Relaxed structures from a DFT study of a Si dangling bond (backed by three N) near the interface of SiO2 on Si3N4 (model 2)

They can include metastable forms and reference structures, such as a clean host or a free molecule. Learned potentials proposed many of the starting structures, and made any amorphous part.

A periodic cell (H34N162O144Si188), relaxed in HSE06:
528
Lattice="11.3 11.3 0 -11.3 11.3 0 -0.2279 0.9257 25.4412" pbc="T T T"
O -1.443 2.137 0.1
O 3.107 3.389 0.134
O -0.81 9.266 0.116
Si -9.784 11.962 0.145
Si 1.516 11.962 0.145
O -1.443 13.437 0.1
O 3.107 14.689 0.134
O -0.81 20.566 0.116
H -4.997 5.017 0.378
H -4.997 16.317 0.378
H -8.869 9.174 0.684
H 2.431 9.174 0.684
N -4.071 5.169 0.757
O -0.628 6.542 0.828
N -4.071 16.469 0.757
O -0.628 17.842 0.828
N 2.087 5.813 0.867
H -3.69 8.987 0.922
H 7.61 8.987 0.922
Si -2.591 12.588 0.9
Si 8.709 12.588 0.9
N 2.087 17.113 0.867
O -8.389 12.231 0.971
O 2.911 12.231 0.971
H 2.617 6.625 1.16
N -4.332 8.277 1.228
N 6.968 8.277 1.228
N -10.971 11.457 1.245
N 0.329 11.457 1.245
H 2.617 17.925 1.16
Si 0.232 9.708 1.291
Si 0.232 21.008 1.291
N -3.96 13.642 1.353
N 7.34 13.642 1.353
N 1.834 9.101 1.498
Si -8.206 13.769 1.474
Si 3.094 13.769 1.474
N 1.834 20.401 1.498
N -1.72 4.224 1.557
N -1.72 15.524 1.557
Si -3.994 6.614 1.662
Si -3.994 17.915 1.662
Si -3.421 3.948 1.793
Si -3.42 15.248 1.793
H -5.64 11.734 1.907
H 5.66 11.734 1.907
N 1.573 2.991 2.219
Si 1.721 4.803 2.209
Si -1.117 5.735 2.171
N 1.573 14.291 2.219
Si 1.721 16.103 2.209
Si -1.117 17.035 2.171
Si -5.291 13.08 2.398
Si 6.009 13.08 2.398
N -5.448 6.653 2.528
N 5.852 6.653 2.528
Si -5.433 8.339 2.547
Si 5.867 8.339 2.547
N -2.087 12.138 2.505
N 9.213 12.138 2.505
N -6.812 14.025 2.485
N 4.488 14.025 2.485
N -2.573 6.5 2.748
N -2.573 17.8 2.748
N -0.499 9.77 2.826
Si -0.499 11.49 2.77
Si 10.801 11.49 2.77
N -0.499 21.07 2.826
N -6.988 8.904 2.931
N 4.312 8.904 2.931
N 0.361 5.537 3.04
Si -8.625 9.31 3.008
Si 2.675 9.31 3.008
N 0.361 16.837 3.04
H 5.347 6.01 3.102
H 5.347 17.31 3.102
H -1.17 9.131 3.218
H -1.17 20.431 3.218
H -8.595 11.672 3.268
H 2.705 11.672 3.268
N -3.816 4.253 3.488
N -3.815 15.553 3.488
N 2.753 4.875 3.577
N 2.753 16.175 3.577
N -8.486 10.849 3.831
N 2.814 10.849 3.831
Si 1.104 2.444 3.89
Si 1.104 13.744 3.89
Si -7.511 14.813 3.931
Si 3.789 14.813 3.931
Si -2.845 12.53 4.003
Si 8.455 12.53 4.003
N -4.51 13.035 3.97
N 6.79 13.035 3.97
N 0.268 0.94 4.112
N -4.84 8.921 4.109
N 6.46 8.921 4.109
N 0.268 12.24 4.112
Si -3.138 5.666 4.169
N 1.952 8.284 4.186
Si -3.138 16.966 4.169
N 1.952 19.584 4.186
H 0.996 8.597 4.338
H 0.996 19.897 4.338
Si 1.212 5.069 4.487
Si 1.212 16.369 4.487
Si -6.5 8.796 4.61
Si 4.8 8.796 4.61
N -8.638 13.698 4.594
N 2.662 13.698 4.594
Si -4.591 14.63 4.72
Si 6.709 14.63 4.72
N 0.344 3.628 4.906
N 0.344 14.928 4.906
N -2.124 2.441 5.054
N -2.124 13.741 5.054
N -6.251 15.055 5.062
N 5.049 15.055 5.062
N -1.736 5.454 5.197
N -4.282 6.416 5.231
N -7.056 7.209 5.193
N 4.244 7.209 5.193
N -2.459 11.264 5.185
N 8.841 11.264 5.185
N -1.736 16.754 5.197
N -4.282 17.716 5.231
Si -3.992 8.123 5.34
Si 7.308 8.123 5.34
Si 2.583 7.418 5.5
N -2.31 8.238 5.529
Si -7.965 11.136 5.463
Si 3.335 11.136 5.463
Si 2.583 18.718 5.5
N -2.31 19.538 5.529
Si -1.23 3.833 5.615
Si -1.23 15.133 5.615
N 1.752 5.913 5.803
Si -10.889 11.569 5.775
Si 0.411 11.569 5.775
N 1.752 17.213 5.803
N -7.058 9.779 5.868
N 4.242 9.779 5.868
N -0.108 9.902 5.925
N -0.108 21.202 5.925
Si -1.851 9.844 5.957
Si 9.449 9.844 5.957
Si -5.772 6.703 6.149
Si 5.528 6.703 6.149
N -7.033 12.404 6.214
N 4.267 12.404 6.214
Si -8.465 13.328 6.245
Si 2.835 13.328 6.245
N -9.337 11.803 6.345
N 1.963 11.803 6.345
Si -2.097 12.563 6.294
Si 9.203 12.563 6.294
N -3.951 15.096 6.268
N 7.349 15.096 6.268
Si -1.741 6.778 6.375
Si -1.741 18.078 6.375
N -5.061 8.224 6.712
N 6.239 8.224 6.712
Si -6.438 15.155 6.818
Si 4.862 15.155 6.818
N -0.539 1.157 6.922
N -0.539 12.457 6.922
N 2.055 8.027 7.059
Si 0.509 8.8 7.136
N 2.054 19.327 7.059
Si 0.509 20.1 7.136
N -0.292 7.207 7.151
Si -5.98 9.578 7.231
Si 5.32 9.578 7.231
N -8.113 14.774 7.157
N 3.187 14.774 7.157
N -0.292 18.507 7.151
Si -4.094 5.177 7.35
Si 1.258 6.456 7.322
Si -4.094 16.477 7.35
N -5.841 16.756 7.3
N 5.459 16.756 7.3
Si 1.258 17.756 7.322
N -1.138 3.804 7.421
N -1.138 15.104 7.421
N -2.512 10.04 7.526
N 8.788 10.04 7.526
N -5.169 11.06 7.503
N 6.131 11.06 7.503
N -2.721 6.172 7.649
N -3.101 12.742 7.647
N 8.199 12.742 7.647
N -2.721 17.472 7.649
Si -6.274 12.365 7.726
Si 5.026 12.365 7.726
Si -4.005 14.152 7.738
Si 7.295 14.152 7.738
N -5.675 13.947 7.826
N 5.625 13.947 7.826
Si -0.469 2.369 8.134
Si -3.609 11.168 8.134
Si 7.691 11.168 8.134
Si -0.469 13.669 8.134
H -2.186 9.378 8.218
H -2.186 20.678 8.218
N 1.127 2.646 8.627
Si 2.361 3.796 8.607
Si -2.031 4.834 8.571
N 0.102 9.511 8.606
H -0.132 10.492 8.573
N 1.127 13.946 8.627
Si 2.361 15.096 8.607
Si -2.031 16.134 8.571
N 0.103 20.811 8.606
H -0.132 21.792 8.573
N -3.599 4.147 8.747
N 1.816 5.479 8.664
N -6.676 9.36 8.742
N 4.624 9.36 8.742
N -3.599 15.447 8.747
N 1.816 16.779 8.664
H -7.15 8.472 8.946
H 4.15 8.472 8.946
N -7.036 12.098 9.289
N 4.264 12.098 9.289
H -3.591 11.01 9.56
H 7.709 11.01 9.56
N -0.931 1.908 9.828
N -0.931 13.207 9.828
N -1.214 5.244 10.018
Si -6.8 10.523 9.96
Si 4.5 10.523 9.96
N -1.214 16.544 10.018
Si 2.206 6.404 10.057
N 3.693 7.271 10.054
N -8.085 14.722 10.132
N 3.215 14.722 10.132
Si 2.206 17.704 10.057
N 3.693 18.571 10.054
Si 0.728 2.165 10.238
Si 0.021 8.822 10.156
Si 0.728 13.465 10.238
Si 0.021 20.122 10.156
H 4.57 6.832 10.294
H 4.57 18.132 10.294
N 1.359 7.833 10.412
N 1.359 19.133 10.412
Si -7.732 13.067 10.52
Si 3.568 13.068 10.52
N -1.543 8.115 10.6
H -4.233 8.417 10.594
H 7.067 8.417 10.594
N -1.543 19.415 10.6
N -9.352 12.447 10.799
N 1.948 12.447 10.799
N -8.219 10.07 10.931
N 3.081 10.07 10.931
Si -1.663 6.509 11.065
Si 2.891 8.4 11.105
N 0.229 10.176 11.149
Si -1.663 17.809 11.065
Si 2.891 19.7 11.105
N 0.229 21.476 11.149
N 0.716 3.523 11.249
N -5.541 10.715 11.155
N 5.759 10.715 11.155
N -3.444 12.868 11.239
N 7.856 12.868 11.239
N 0.716 14.823 11.249
Si -3.029 8.66 11.383
N -2.696 10.332 11.439
N 8.604 10.332 11.439
Si -1.788 13.285 11.374
Si 9.512 13.285 11.374
H -4.05 13.666 11.383
H 7.25 13.666 11.383
Si -3.029 19.96 11.383
Si 2.297 3.978 11.512
Si -0.595 4.506 11.508
Si -9.586 10.958 11.548
Si 1.714 10.958 11.548
Si 2.297 15.278 11.512
Si -0.595 15.806 11.508
N 2.256 5.624 11.585
O -3.24 6.319 11.608
N 2.256 16.924 11.585
O -3.24 17.619 11.608
Si -4.01 11.351 11.74
Si 7.29 11.351 11.74
Si -1.153 10.632 12.014
Si -1.154 21.932 12.014
N -6.885 12.91 12.103
N 4.415 12.91 12.103
N -1.771 3.499 12.189
N -1.771 14.799 12.189
N -0.577 6.036 12.341
N -0.577 17.336 12.341
O 4.647 5.374 12.414
N -0.85 12.278 12.415
N 10.45 12.278 12.415
O 4.647 16.674 12.414
Si -6.195 11.37 12.592
Si 5.105 11.37 12.592
N 3.245 7.872 12.69
N 3.245 19.172 12.69
Si 3.268 6.192 12.834
Si 3.268 17.492 12.834
O -4.25 15.243 12.939
O 7.051 15.243 12.939
O 2.687 3.394 12.956
O 2.687 14.694 12.956
N -3.125 8.251 13.1
N -3.125 19.551 13.1
Si -3.485 6.579 13.258
N -9.739 11.212 13.292
N 1.561 11.212 13.292
Si -3.485 17.879 13.258
H -7.702 8.52 13.375
H 3.598 8.52 13.375
N -4.664 11.399 13.384
N 6.636 11.399 13.384
Si -5.558 16.061 13.425
Si 5.742 16.061 13.425
Si -2.717 3.9 13.538
O -7.228 10.517 13.475
O 4.072 10.517 13.475
Si -7.37 13.844 13.493
Si 3.93 13.844 13.493
Si -2.717 15.2 13.538
N -0.993 10.144 13.654
N -0.993 21.444 13.654
Si -0.048 11.572 13.811
Si -0.048 22.872 13.811
O -4.919 6.186 13.94
O -4.919 17.486 13.94
N -2.42 5.5 14.116
Si -0.887 6.284 14.055
N -2.42 16.8 14.116
Si -0.887 17.584 14.055
O -6.344 14.881 14.229
O 4.956 14.881 14.229
Si -2.116 9.051 14.266
Si -8.396 11.284 14.308
Si 2.904 11.284 14.308
Si -2.116 20.351 14.266
O 2.893 5.771 14.354
O 2.893 17.071 14.354
O -7.843 12.787 14.61
O 3.457 12.787 14.61
O -1.207 7.756 14.721
O -2.535 14.113 14.732
O 8.765 14.113 14.732
O -1.207 19.056 14.721
O 0.327 5.703 14.942
O 0.327 17.003 14.942
Si -4.366 11.004 15.035
Si 6.934 11.004 15.035
O -3.125 9.93 15.235
O 8.175 9.93 15.235
O 0.065 0.891 15.27
O 0.065 12.191 15.27
Si 1.823 5.568 15.546
Si 1.823 16.868 15.546
O -5.683 10.324 15.712
O 5.617 10.324 15.712
O -8.408 10.547 15.737
O 2.892 10.547 15.737
O -4.143 12.395 15.876
O 7.157 12.395 15.876
O 1.883 4.076 16.171
Si -3.017 13.519 16.169
Si 8.283 13.519 16.169
O 1.883 15.376 16.171
Si -7.042 10.153 16.552
Si 4.258 10.153 16.552
O 2.185 6.669 16.675
O 2.185 17.969 16.675
Si -0.329 0.877 16.843
Si -0.329 12.177 16.843
O -7.253 8.606 16.934
O 4.047 8.606 16.934
O -1.867 12.655 16.934
O 9.433 12.655 16.934
O -3.478 14.816 17.057
O 7.822 14.816 17.057
O -8.253 13.35 17.35
O 3.047 13.35 17.35
Si 1.79 3.048 17.411
O -2.296 5.969 17.419
Si 1.79 14.348 17.411
O -2.296 17.269 17.419
O 0.487 2.104 17.473
O -0.638 8.089 17.543
O 0.048 10.715 17.479
O 0.487 13.404 17.473
O -0.638 19.389 17.543
O 0.048 22.015 17.479
Si 2.958 7.675 17.68
Si 2.958 18.975 17.68
O -6.968 11.082 17.866
O 4.332 11.082 17.866
Si -3.407 4.881 17.95
Si -3.407 16.181 17.95
O -4.897 5.552 18.071
O -4.897 16.852 18.071
Si 0.241 9.274 18.245
Si 0.24 20.574 18.245
Si -1.206 6.776 18.322
O 1.791 8.682 18.312
Si -1.206 18.076 18.322
O 1.791 19.982 18.312
Si -7.535 12.451 18.472
Si 3.765 12.451 18.472
O 3.941 6.772 18.65
O 3.941 18.072 18.65
O 1.777 3.88 18.787
O 0.078 5.881 18.773
O 1.777 15.18 18.787
O 0.078 17.181 18.773
O -6.334 13.358 19.054
O 4.966 13.358 19.054
Si -6.048 17.241 19.176
Si 5.252 17.241 19.176
O -2.822 4.551 19.418
O -2.822 15.851 19.418
Si 0.826 4.785 19.716
O -1.911 7.313 19.686
O -0.443 9.477 19.725
O -8.575 12.117 19.686
O 2.725 12.117 19.686
Si 0.826 16.085 19.716
O -1.911 18.613 19.686
O -0.443 20.777 19.725
O -6.611 15.863 19.82
O 4.689 15.863 19.82
O -2.529 13.413 20.118
O 8.771 13.413 20.118
O -0.382 3.867 20.334
Si -6.349 14.365 20.32
Si 4.951 14.365 20.32
O -0.382 15.167 20.334
Si -1.985 3.639 20.444
O -5.298 6.734 20.385
Si -1.985 14.939 20.444
O -5.298 18.034 20.385
Si -1.428 8.53 20.633
Si -1.428 19.83 20.633
O 1.874 5.438 20.767
O -4.865 11.761 20.793
O 6.435 11.761 20.793
O 1.874 16.738 20.767
Si -3.824 12.991 21.002
Si 7.476 12.991 21.002
O -4.877 14.25 21
O 6.424 14.25 21
O -2.768 9.194 21.263
Si -8.356 12.446 21.26
Si 2.944 12.446 21.26
O -7.563 13.886 21.314
O 3.737 13.886 21.314
O -2.768 20.494 21.263
O -0.518 7.971 21.849
O -0.518 19.271 21.849
O -2.414 4.012 21.947
O -7.321 11.348 21.874
O 3.979 11.348 21.874
O -2.414 15.312 21.947
Si -5.395 6.508 21.995
Si -5.395 17.808 21.995
Si 2.655 6.038 22.076
Si -5.734 11.328 22.131
Si 5.566 11.328 22.131
O -9.772 12.402 22.051
O 1.528 12.402 22.051
Si 2.655 17.338 22.076
O 4.279 6.257 22.209
O 2.101 7.55 22.175
O 4.279 17.557 22.209
O 2.101 18.85 22.175
O -5.195 9.863 22.41
O 6.105 9.863 22.41
O -3.14 12.624 22.432
O 8.16 12.624 22.432
Si -3.777 9.112 22.548
Si 7.523 9.112 22.548
O 1.116 9.925 22.576
O -4.674 16.507 22.596
O 6.626 16.506 22.596
O 1.116 21.225 22.576
O -4.426 7.627 22.712
Si 0.813 8.354 22.679
O -4.426 18.927 22.712
Si 0.813 19.654 22.679
Si -10.508 11.401 23.12
Si 0.792 11.401 23.12
Si -3.389 4.434 23.169
Si -3.389 15.734 23.169
O 2.139 5.056 23.253
O 2.139 16.357 23.253
O -0.818 11.543 23.373
O 10.482 11.543 23.373
O -5.427 12.246 23.454
O 5.873 12.246 23.454
O -2.915 9.82 23.756
O 8.386 9.82 23.756
Si -3.965 12.879 23.804
Si 7.335 12.879 23.804
O -4.06 14.474 23.948
O 7.24 14.474 23.948
O -2.414 5.186 24.214
O 0.578 7.978 24.216
O -2.414 16.486 24.214
O 0.578 19.277 24.216
Si -1.946 10.962 24.442
Si 9.354 10.962 24.442
O 1.042 2.838 24.565
Si 1.561 4.384 24.595
O -9.797 11.623 24.57
O 1.503 11.623 24.57
O 1.042 14.138 24.565
Si 1.561 15.684 24.595
N 0.147 5.262 25.082
N -3.054 12.205 25.119
N 8.246 12.205 25.119
N 0.147 16.562 25.082
Si -1.443 4.666 25.427
Si 0.422 6.942 25.414
Si -1.443 15.966 25.427
Si 0.422 18.242 25.414
